Relaxed structures from a DFT study of these cases:
- a Ge dangling bond (backed by two Ge and one O) with added OH near the interface of Al2O3 on Ge(001)
- a Ge dangling bond (backed by two Ge and one O) near the interface of Al2O3 on Ge(001)

They can include metastable forms and reference structures, such as a clean host or a free molecule. Learned potentials proposed many of the starting structures, and made any amorphous part.

A periodic cell (Al52Ge96H4O91), relaxed in r2SCAN:
243
Lattice="11.3521 0 0 0 11.3521 0 0.9681 0.4424 29.8057" pbc="T T T"
O 8.517 8.756 0.09
Ge 5.008 10.592 0.416
Ge 2.056 1.955 0.521
Ge 4.392 4.229 0.483
Ge 7.48 1.431 0.686
Ge 10.586 4.901 0.721
Ge 1.073 6.553 0.814
Ge 7.454 7.458 0.842
Ge 9.876 9.718 0.876
Ge 3.355 0.342 1.897
Ge 5.98 2.954 1.914
Ge 0.291 3.055 1.901
Ge 3.079 5.757 1.949
Ge 5.823 8.823 1.968
Ge 8.85 5.878 2.103
Ge 0.243 8.493 2.069
Ge 8.775 0.082 2.187
Ge 1.751 10.156 3.215
Ge 4.46 7.286 3.324
Ge 10.277 1.589 3.376
Ge 7.334 4.442 3.363
Ge 4.636 1.628 3.497
Ge 1.753 4.332 3.452
Ge 7.327 10.029 3.533
Ge 10.187 7.264 3.617
Ge 0.361 0.182 4.768
Ge 8.799 3.016 4.771
Ge 5.934 5.897 4.771
Ge 3.083 8.724 4.752
Ge 5.984 0.169 4.9
Ge 3.161 2.985 4.895
Ge 0.317 5.786 4.857
Ge 8.771 8.687 4.964
Ge 10.21 4.413 6.236
Ge 4.554 4.477 6.242
Ge 1.696 7.292 6.221
Ge 4.515 10.103 6.231
Ge 10.246 10.159 6.239
Ge 1.728 1.573 6.279
Ge 7.411 1.614 6.259
Ge 7.343 7.248 6.296
Ge 3.13 5.893 7.647
Ge 0.281 8.705 7.644
Ge 3.143 0.162 7.681
Ge 8.833 0.216 7.676
Ge 0.278 3.023 7.652
Ge 5.975 3.047 7.65
Ge 8.808 5.836 7.663
Ge 5.938 8.714 7.665
Ge 4.558 1.616 9.084
Ge 10.226 1.643 9.089
Ge 7.4 4.434 9.08
Ge 1.701 4.468 9.069
Ge 4.532 7.305 9.072
Ge 10.215 7.286 9.079
Ge 1.701 10.113 9.061
Ge 7.376 10.141 9.078
Ge 11.67 0.229 10.438
Ge 5.981 5.891 10.431
Ge 5.993 0.232 10.531
Ge 3.093 3.015 10.487
Ge 8.794 3.03 10.518
Ge 11.661 5.902 10.52
Ge 3.111 8.715 10.475
Ge 8.794 8.713 10.489
Ge 4.552 4.478 11.801
Ge 10.227 10.22 11.816
Ge 10.241 4.443 11.902
Ge 7.353 7.286 11.896
Ge 4.496 10.15 11.876
Ge 1.678 1.588 11.955
Ge 7.41 1.642 12.002
Ge 1.722 7.366 11.964
Ge 5.912 3.131 13.297
Ge 3.199 5.873 13.265
Ge 8.807 5.86 13.278
Ge 5.899 8.732 13.259
Ge 11.66 8.941 13.29
Ge 8.931 0.217 13.37
Ge 11.561 2.963 13.376
Ge 3.097 11.514 13.386
Ge 10.164 7.505 14.527
Ge 1.788 4.373 14.608
Ge 7.344 10.159 14.595
Ge 4.567 1.593 14.7
Ge 7.482 4.363 14.749
Ge 4.55 7.306 14.746
Ge 10.133 1.72 15.032
Ge 1.653 10.248 15
Ge 0.519 6.175 15.565
Ge 6.371 0.558 15.912
Ge 6.335 6.12 15.976
Ge 8.587 8.678 16.032
Ge 3.118 2.96 16.138
Ge 2.862 8.439 16.148
Ge 7.974 2.409 16.288
Ge 11.839 0.639 16.623
O 1.7 7.072 16.637
O 7.607 7.255 16.628
O 10.996 5.719 17.12
O 1.692 2.15 17.2
H 10.044 5.859 17.198
H 5.938 11.577 17.329
O 6.707 3.239 17.4
O 3.969 3.777 17.376
O 9.173 9.503 17.436
O 3.585 9.191 17.524
O 5.9 5.904 17.72
O 8.801 1.926 17.891
O 6.535 9.152 18.183
O 11.295 11.487 18.277
Al 5.405 4.26 18.374
Al 0.707 6.598 18.444
Al 6.62 7.35 18.591
Al 1.48 3.188 18.716
O 1.678 5.028 18.697
Al 4.843 9.218 18.684
O 0.885 8.309 18.798
Al 7.282 2.472 18.978
Al 8.341 9.36 19.022
Al 10.009 1.601 19.248
O 5.966 1.39 19.271
O 11.145 3.032 19.298
O 8.144 7.561 19.424
Al 11.541 9.805 19.357
O 10.665 6.1 19.56
O 5.088 7.718 19.575
O 6.702 3.989 19.735
O 4.42 4.735 19.788
O 9.985 9.162 19.943
O 4.51 10.459 19.9
O 2.469 2.96 20.143
O 7.73 10.707 20.053
O 8.498 2.077 20.245
Al 2.741 4.937 20.201
Al 6.056 11.368 20.233
Al 10.999 4.546 20.436
Al 9.765 7.419 20.421
O 10.276 0.418 20.647
O 1.382 10.609 20.618
O 2.955 6.606 20.986
Al 5.646 4.372 21.139
Al 3.133 10.47 21.057
O 1.182 4.908 21.262
Al 4.539 7.48 21.251
Al 8.588 11.565 21.432
O 9.795 4.225 21.57
Al 8.498 3.144 21.683
O 5.657 6.099 21.681
Al 11.676 11.664 21.693
Al 2.706 2.4 21.829
O 11.214 7.334 21.796
Al 1.451 6.545 21.939
O 8.756 7.054 21.894
O 3.447 0.635 21.994
O 4.486 3.285 22.029
O 3.531 8.988 21.982
O 6.28 11.525 22.006
O 6.22 8.49 22.133
O 0.96 1.82 22.294
Al 7.053 6.957 22.318
O 7.127 4.059 22.363
O 8.738 1.594 22.578
O 8.501 10.261 22.73
Al 4.903 0.588 23.058
Al 10.049 7.028 23.094
Al 6.758 9.823 23.152
O 11.301 10.787 23.185
O 2.533 3.196 23.492
O 1.808 6.564 23.601
Al 3.868 9.043 23.747
Al 4.25 3.434 23.792
O 5.114 10.363 23.871
Al 0.871 2.628 24.044
O 7.362 6.369 23.972
Al 9.774 10.174 24.025
Al 7.076 4.504 24.105
O 10.01 8.386 24.223
O 4.817 1.815 24.307
Al 8.844 1.764 24.292
O 10.401 5.749 24.291
O 4.452 7.578 24.385
O 10.283 2.805 24.451
O 5.269 4.726 24.528
O 7.366 2.688 24.621
O 2.599 9.964 24.647
Al 1.058 10.846 24.594
Al 0.805 5.857 24.738
O 7.131 9.06 24.863
O 9.029 11.509 25.023
O 1.313 1.175 25.055
O 0.857 4.168 25.196
Al 9.943 4.336 25.395
Al 4.9 6.305 25.429
Al 7.648 7.4 25.391
O 11.215 10.012 25.611
O 8.157 4.658 25.676
Al 5.177 1.444 26.048
Al 10.725 8.184 25.969
O 12.047 6.932 26.147
O 6.576 11.691 26.191
Al 6.429 9.933 26.296
O 3.73 0.536 26.449
Al 7.308 3.2 26.366
O 9.042 7.586 26.443
Al 3.261 10.1 26.37
O 6.335 6.838 26.484
Al 2.127 1.395 26.747
O 2.772 3.047 26.654
O 3.773 5.84 26.716
O 5.647 2.95 26.838
Al 8.394 11.64 26.764
O 8.496 2.101 26.982
Al 0.916 3.788 26.971
O 2.773 8.466 26.972
O 4.889 9.564 26.988
O 10.451 4 27.063
O 1.705 10.926 27.232
Al 2.164 6.787 27.275
O 7.918 9.925 27.35
O 11.949 2.115 27.503
Al 11.271 10.524 27.453
Al 3.485 4.298 27.599
O 9.991 11.697 27.597
O 10.723 8.852 27.683
Al 10.15 2.232 27.784
O 1.79 5.037 27.874
Al 8.987 8.63 27.963
Al 6.4 6.795 28.288
Al 3.894 8.581 28.444
O 6.25 5.158 28.879
O 8.003 7.434 28.924
H 5.524 10.56 28.866
O 2.63 1.329 29.003
O 2.562 7.289 28.977
Al 2.148 11.01 29
O 5.259 7.759 29.093
H 10.968 5.082 29.152
O 11.782 10.771 29.309
O 3.964 3.752 29.369
O 9.647 2.577 29.457
O 3.303 9.884 29.472
O 7.317 0.758 29.668

A periodic cell (Al52Ge96H4O91), relaxed in r2SCAN:
243
Lattice="11.3521 0 0 0 11.3521 0 0.9681 0.4424 29.8057" pbc="T T T"
O 8.521 8.756 0.088
Ge 5.021 10.582 0.416
Ge 2.065 1.96 0.523
Ge 4.399 4.232 0.478
Ge 7.483 1.429 0.681
Ge 10.598 4.891 0.726
Ge 1.08 6.549 0.81
Ge 7.464 7.453 0.84
Ge 9.881 9.717 0.873
Ge 3.366 0.334 1.891
Ge 5.986 2.948 1.91
Ge 0.306 3.05 1.911
Ge 3.089 5.755 1.947
Ge 5.837 8.816 1.974
Ge 8.861 5.87 2.101
Ge 0.252 8.489 2.063
Ge 8.784 0.08 2.183
Ge 1.767 10.142 3.21
Ge 4.477 7.273 3.326
Ge 10.294 1.575 3.379
Ge 7.35 4.427 3.362
Ge 4.65 1.614 3.495
Ge 1.772 4.325 3.455
Ge 7.345 10.021 3.534
Ge 10.203 7.253 3.615
Ge 0.38 0.161 4.766
Ge 8.816 3.001 4.773
Ge 5.951 5.879 4.771
Ge 3.099 8.709 4.753
Ge 6 0.156 4.902
Ge 3.178 2.97 4.895
Ge 0.334 5.774 4.858
Ge 8.788 8.672 4.964
Ge 10.233 4.394 6.239
Ge 4.576 4.455 6.243
Ge 1.717 7.272 6.224
Ge 4.535 10.082 6.231
Ge 10.271 10.135 6.239
Ge 1.75 1.549 6.276
Ge 7.434 1.592 6.262
Ge 7.364 7.226 6.294
Ge 3.151 5.868 7.649
Ge 3.164 0.137 7.683
Ge 8.863 0.191 7.675
Ge 0.303 2.996 7.651
Ge 5.997 3.024 7.654
Ge 8.829 5.814 7.666
Ge 0.299 8.678 7.651
Ge 5.959 8.688 7.663
Ge 4.585 1.586 9.086
Ge 10.258 1.613 9.093
Ge 1.728 4.433 9.069
Ge 7.428 4.406 9.083
Ge 4.557 7.276 9.072
Ge 10.238 7.254 9.091
Ge 1.724 10.085 9.063
Ge 7.41 10.108 9.07
Ge 0.349 0.199 10.449
Ge 6.01 5.861 10.434
Ge 6.036 0.201 10.517
Ge 3.119 2.981 10.493
Ge 8.825 2.997 10.522
Ge 11.679 5.849 10.523
Ge 3.132 8.68 10.473
Ge 8.819 8.685 10.5
Ge 4.59 4.439 11.803
Ge 4.541 10.12 11.846
Ge 10.25 10.195 11.827
Ge 10.276 4.382 11.928
Ge 7.381 7.247 11.908
Ge 1.741 7.311 11.948
Ge 1.709 1.559 11.971
Ge 7.456 1.595 12.004
Ge 5.96 3.082 13.294
Ge 3.222 5.824 13.256
Ge 8.844 5.817 13.291
Ge 5.92 8.705 13.253
Ge 11.686 8.883 13.262
Ge 11.567 2.884 13.429
Ge 3.169 11.482 13.358
Ge 8.973 11.549 13.406
Ge 10.192 7.462 14.536
Ge 1.83 4.311 14.604
Ge 7.369 10.125 14.59
Ge 4.662 1.538 14.709
Ge 4.556 7.278 14.728
Ge 7.483 4.347 14.768
Ge 1.7 10.203 14.895
Ge 10.146 1.653 15.149
Ge 0.55 6.119 15.553
Ge 6.452 0.522 15.963
Ge 6.311 6.089 15.974
Ge 8.57 8.613 16.023
Ge 3.116 2.815 16.117
Ge 2.864 8.419 16.111
Ge 7.942 2.49 16.386
Ge 0.578 0.448 16.56
O 1.688 7.068 16.633
O 7.596 7.186 16.649
O 1.758 1.943 17.093
O 11.043 5.665 17.113
H 10.088 5.771 17.2
O 6.39 3.149 17.37
O 9.123 9.48 17.406
H 5.95 11.53 17.355
O 3.563 9.175 17.491
O 3.607 3.572 17.637
O 5.807 5.864 17.704
O 8.697 2.311 18.078
O 6.475 9.097 18.147
O 11.691 10.997 18.07
Al 5.246 4.237 18.386
Al 0.745 6.578 18.429
Al 1.786 3.153 18.585
Al 6.584 7.322 18.588
Al 4.791 9.168 18.679
O 1.66 5.05 18.795
Al 7.032 2.399 18.981
O 11.377 3.019 19.05
O 1.036 8.187 18.956
Al 8.339 9.337 19.004
O 5.754 1.264 19.197
Al 11.645 9.704 19.311
O 8.118 7.549 19.423
O 10.64 6.1 19.514
Al 9.84 2.172 19.578
O 5.054 7.677 19.588
O 6.59 3.941 19.731
O 4.358 4.79 19.817
O 10.019 9.15 19.878
O 4.452 10.377 19.924
O 7.662 10.618 20.046
O 2.492 3 20.209
Al 11.151 4.507 20.156
Al 5.997 11.296 20.223
Al 2.691 4.941 20.303
O 8.064 1.844 20.36
Al 9.768 7.417 20.392
O 10.223 0.641 20.57
O 1.337 10.605 20.655
O 9.744 3.645 20.779
Al 5.598 4.411 21.136
O 2.937 6.58 21.078
Al 3.082 10.452 21.075
O 1.074 4.929 21.321
Al 4.513 7.484 21.275
Al 8.511 11.611 21.361
Al 11.606 0.368 21.631
Al 8.349 3.053 21.647
O 5.639 6.107 21.706
O 11.173 7.39 21.773
Al 2.7 2.373 21.852
Al 1.391 6.59 21.943
O 8.759 6.969 21.868
O 3.428 0.628 22.003
O 3.5 8.977 22.005
O 6.244 11.509 21.996
O 4.543 3.28 22.055
O 6.217 8.489 22.128
O 0.948 1.838 22.298
Al 7.051 6.958 22.31
O 7.221 4.175 22.357
O 8.755 1.605 22.6
O 8.475 10.291 22.689
Al 4.882 0.581 23.062
Al 10.034 7.089 23.088
Al 6.738 9.841 23.13
O 11.253 10.84 23.152
O 2.547 3.212 23.486
O 1.734 6.661 23.607
Al 4.267 3.439 23.805
Al 3.838 9.046 23.76
O 5.093 10.361 23.877
Al 0.873 2.654 24.033
O 7.36 6.41 23.978
Al 9.737 10.22 23.982
Al 7.086 4.553 24.117
O 10.376 5.761 24.246
O 9.978 8.432 24.213
O 4.811 1.812 24.312
Al 8.84 1.798 24.305
O 10.271 2.861 24.423
O 4.432 7.582 24.39
O 5.278 4.745 24.531
O 7.353 2.732 24.6
O 2.572 9.989 24.64
Al 1.03 10.877 24.553
Al 12.128 5.89 24.734
O 7.122 9.094 24.854
O 1.299 1.2 25.043
O 9.013 11.533 25.017
O 0.856 4.2 25.18
Al 9.927 4.369 25.396
Al 4.896 6.321 25.437
Al 7.637 7.443 25.391
O 11.214 10.041 25.598
O 8.147 4.687 25.686
Al 10.714 8.23 25.961
Al 5.164 1.454 26.054
O 12.012 6.948 26.153
O 6.566 11.712 26.195
Al 6.41 9.954 26.289
O 3.714 0.552 26.448
Al 7.293 3.221 26.355
O 9.037 7.613 26.435
Al 3.234 10.119 26.364
O 6.33 6.864 26.483
O 2.762 3.066 26.646
Al 2.115 1.412 26.737
O 3.766 5.854 26.718
O 5.637 2.964 26.835
Al 8.383 11.653 26.757
O 8.498 2.123 26.94
Al 0.911 3.808 26.957
O 2.752 8.481 26.963
O 4.868 9.58 26.974
O 10.447 4.023 27.052
O 1.694 10.949 27.231
Al 2.145 6.803 27.271
O 7.903 9.94 27.345
Al 11.263 10.552 27.443
O 11.937 2.134 27.487
Al 3.473 4.314 27.601
O 9.977 11.719 27.592
O 10.711 8.885 27.674
Al 10.14 2.251 27.772
O 1.779 5.053 27.866
Al 8.979 8.65 27.961
Al 6.396 6.811 28.288
Al 3.882 8.596 28.433
O 6.251 5.171 28.874
O 8.001 7.446 28.919
H 5.536 10.54 28.872
O 2.617 1.348 29.002
O 2.555 7.301 28.971
Al 2.139 11.028 28.997
O 5.248 7.775 29.082
H 10.98 5.064 29.16
O 11.773 10.789 29.306
O 9.627 2.593 29.44
O 3.963 3.762 29.364
O 3.293 9.899 29.461
O 7.325 0.752 29.66

A periodic cell (Al52Ge96H4O91), relaxed in r2SCAN:
243
Lattice="11.3521 0 0 0 11.3521 0 0.9681 0.4424 29.8057" pbc="T T T"
O 8.519 8.756 0.09
Ge 5.02 10.581 0.42
Ge 2.064 1.961 0.525
Ge 4.397 4.233 0.48
Ge 7.48 1.43 0.684
Ge 10.597 4.89 0.729
Ge 1.079 6.549 0.813
Ge 7.462 7.453 0.841
Ge 9.879 9.717 0.876
Ge 3.364 0.333 1.893
Ge 5.983 2.948 1.913
Ge 0.305 3.049 1.914
Ge 3.087 5.754 1.949
Ge 5.836 8.815 1.978
Ge 8.859 5.869 2.104
Ge 0.25 8.488 2.067
Ge 8.782 0.08 2.186
Ge 1.766 10.14 3.213
Ge 4.475 7.271 3.329
Ge 10.293 1.573 3.382
Ge 7.348 4.425 3.365
Ge 4.648 1.612 3.498
Ge 1.771 4.323 3.458
Ge 7.345 10.019 3.537
Ge 10.201 7.25 3.618
Ge 0.378 0.159 4.77
Ge 8.815 2.998 4.776
Ge 5.949 5.877 4.774
Ge 3.097 8.707 4.756
Ge 5.999 0.153 4.905
Ge 3.177 2.967 4.899
Ge 0.333 5.77 4.861
Ge 8.787 8.67 4.967
Ge 10.232 4.391 6.242
Ge 4.576 4.452 6.247
Ge 1.716 7.268 6.228
Ge 4.534 10.079 6.235
Ge 10.27 10.132 6.243
Ge 1.749 1.546 6.28
Ge 7.433 1.589 6.265
Ge 7.361 7.224 6.297
Ge 3.163 0.133 7.686
Ge 8.861 0.186 7.679
Ge 0.3 2.991 7.655
Ge 5.997 3.02 7.658
Ge 8.828 5.811 7.668
Ge 3.151 5.864 7.653
Ge 0.299 8.673 7.654
Ge 5.957 8.685 7.668
Ge 4.585 1.581 9.088
Ge 10.258 1.605 9.099
Ge 1.727 4.429 9.072
Ge 7.43 4.401 9.087
Ge 4.558 7.27 9.079
Ge 10.235 7.251 9.094
Ge 1.726 10.077 9.065
Ge 7.408 10.104 9.076
Ge 6.014 5.856 10.44
Ge 0.35 0.186 10.452
Ge 6.033 0.196 10.523
Ge 3.118 2.976 10.493
Ge 8.825 2.991 10.525
Ge 11.676 5.845 10.524
Ge 3.132 8.673 10.481
Ge 8.816 8.681 10.507
Ge 4.589 4.433 11.804
Ge 10.247 10.189 11.834
Ge 10.276 4.376 11.93
Ge 7.382 7.242 11.92
Ge 4.543 10.112 11.854
Ge 1.712 1.548 11.968
Ge 7.451 1.594 12.009
Ge 1.729 7.309 11.952
Ge 3.218 5.823 13.249
Ge 5.954 3.079 13.303
Ge 8.85 5.811 13.299
Ge 5.922 8.702 13.267
Ge 11.67 8.869 13.278
Ge 11.569 2.871 13.422
Ge 3.167 11.473 13.364
Ge 8.972 11.55 13.407
Ge 1.861 4.271 14.59
Ge 10.216 7.419 14.567
Ge 7.397 10.105 14.6
Ge 4.674 1.514 14.716
Ge 4.54 7.272 14.73
Ge 7.478 4.353 14.771
Ge 1.691 10.198 14.898
Ge 10.143 1.659 15.147
Ge 0.583 6.059 15.562
Ge 6.469 0.502 15.969
Ge 6.292 6.087 15.977
Ge 8.593 8.585 16.039
Ge 3.129 2.787 16.125
Ge 2.851 8.416 16.117
Ge 7.921 2.5 16.387
Ge 0.568 0.448 16.558
O 1.667 7.069 16.642
O 7.527 7.228 16.665
O 1.749 1.947 17.095
O 10.991 5.703 17.097
O 6.373 3.147 17.372
H 10.738 4.81 17.367
O 9.121 9.482 17.413
H 5.963 11.534 17.365
O 3.563 9.173 17.489
O 3.594 3.57 17.643
O 5.788 5.862 17.704
O 8.691 2.337 18.077
O 11.677 11.014 18.075
O 6.474 9.13 18.172
Al 5.237 4.243 18.391
Al 0.724 6.593 18.422
Al 1.794 3.172 18.579
Al 6.591 7.337 18.563
Al 4.787 9.175 18.684
O 1.658 5.069 18.794
O 1.02 8.202 18.945
Al 7.025 2.407 18.985
O 11.348 3.086 18.998
Al 8.329 9.348 19.008
O 5.751 1.269 19.205
Al 11.632 9.717 19.313
O 8.112 7.561 19.426
O 10.651 6.102 19.535
Al 9.832 2.192 19.575
O 5.055 7.678 19.58
O 6.582 3.949 19.731
O 4.346 4.788 19.823
O 10.011 9.162 19.888
O 4.444 10.384 19.927
O 7.665 10.636 20.051
O 2.465 3.006 20.21
Al 11.154 4.524 20.191
Al 5.994 11.297 20.225
Al 2.684 4.96 20.305
O 8.066 1.861 20.361
Al 9.76 7.424 20.387
O 10.229 0.663 20.565
O 1.331 10.614 20.657
O 9.76 3.641 20.802
Al 5.592 4.417 21.138
O 2.935 6.598 21.075
Al 3.075 10.459 21.079
O 1.085 4.94 21.339
Al 4.517 7.494 21.269
Al 8.514 11.62 21.361
Al 11.604 0.377 21.633
Al 8.351 3.058 21.657
O 5.635 6.113 21.706
O 11.175 7.403 21.778
Al 2.695 2.382 21.855
O 8.759 6.972 21.867
O 3.421 0.636 22.006
Al 1.395 6.611 21.951
O 3.497 8.985 22.007
O 6.236 11.512 21.998
O 4.535 3.285 22.056
O 6.214 8.495 22.125
O 0.942 1.848 22.301
Al 7.049 6.963 22.306
O 7.219 4.18 22.358
O 8.753 1.607 22.604
O 8.472 10.298 22.689
Al 4.876 0.585 23.065
Al 10.032 7.097 23.088
Al 6.734 9.848 23.128
O 11.249 10.849 23.153
O 2.544 3.217 23.491
O 1.738 6.673 23.614
Al 4.264 3.444 23.807
Al 3.834 9.05 23.762
O 5.089 10.366 23.88
Al 0.87 2.66 24.037
O 7.358 6.416 23.976
Al 9.733 10.225 23.983
Al 7.084 4.56 24.117
O 10.376 5.767 24.244
O 9.973 8.438 24.215
O 4.809 1.817 24.314
Al 8.837 1.802 24.311
O 10.267 2.867 24.424
O 4.431 7.589 24.393
O 5.276 4.75 24.532
O 7.35 2.738 24.6
O 2.568 9.994 24.642
Al 1.026 10.883 24.556
Al 12.127 5.897 24.735
O 7.119 9.1 24.854
O 1.295 1.205 25.046
O 9.01 11.537 25.019
O 0.852 4.207 25.182
Al 9.925 4.377 25.397
Al 4.893 6.326 25.439
Al 7.634 7.448 25.39
O 11.21 10.046 25.6
O 8.145 4.692 25.685
Al 10.71 8.235 25.963
Al 5.161 1.459 26.056
O 12.007 6.953 26.155
O 6.563 11.716 26.197
Al 6.406 9.958 26.288
O 3.711 0.557 26.45
Al 7.29 3.227 26.355
O 9.033 7.617 26.436
Al 3.23 10.124 26.366
O 6.328 6.868 26.484
O 2.758 3.071 26.649
Al 2.111 1.416 26.741
O 3.762 5.859 26.72
O 5.636 2.969 26.836
Al 8.379 11.657 26.759
O 8.496 2.127 26.937
Al 0.907 3.813 26.959
O 2.748 8.486 26.966
O 4.864 9.584 26.976
O 10.443 4.028 27.054
O 1.69 10.953 27.233
Al 2.141 6.809 27.273
O 7.899 9.943 27.346
Al 11.26 10.556 27.445
O 11.933 2.14 27.489
Al 3.469 4.319 27.604
O 9.973 11.723 27.595
O 10.706 8.889 27.675
Al 10.136 2.255 27.773
O 1.775 5.058 27.869
Al 8.974 8.653 27.963
Al 6.393 6.814 28.289
Al 3.879 8.6 28.435
O 6.249 5.174 28.876
O 7.998 7.448 28.92
H 5.537 10.538 28.875
O 2.613 1.351 29.003
O 2.552 7.305 28.974
Al 2.136 11.031 29
O 5.245 7.777 29.083
H 10.979 5.062 29.164
O 11.77 10.791 29.308
O 9.621 2.596 29.441
O 3.96 3.764 29.366
O 3.291 9.903 29.463
O 7.323 0.751 29.663
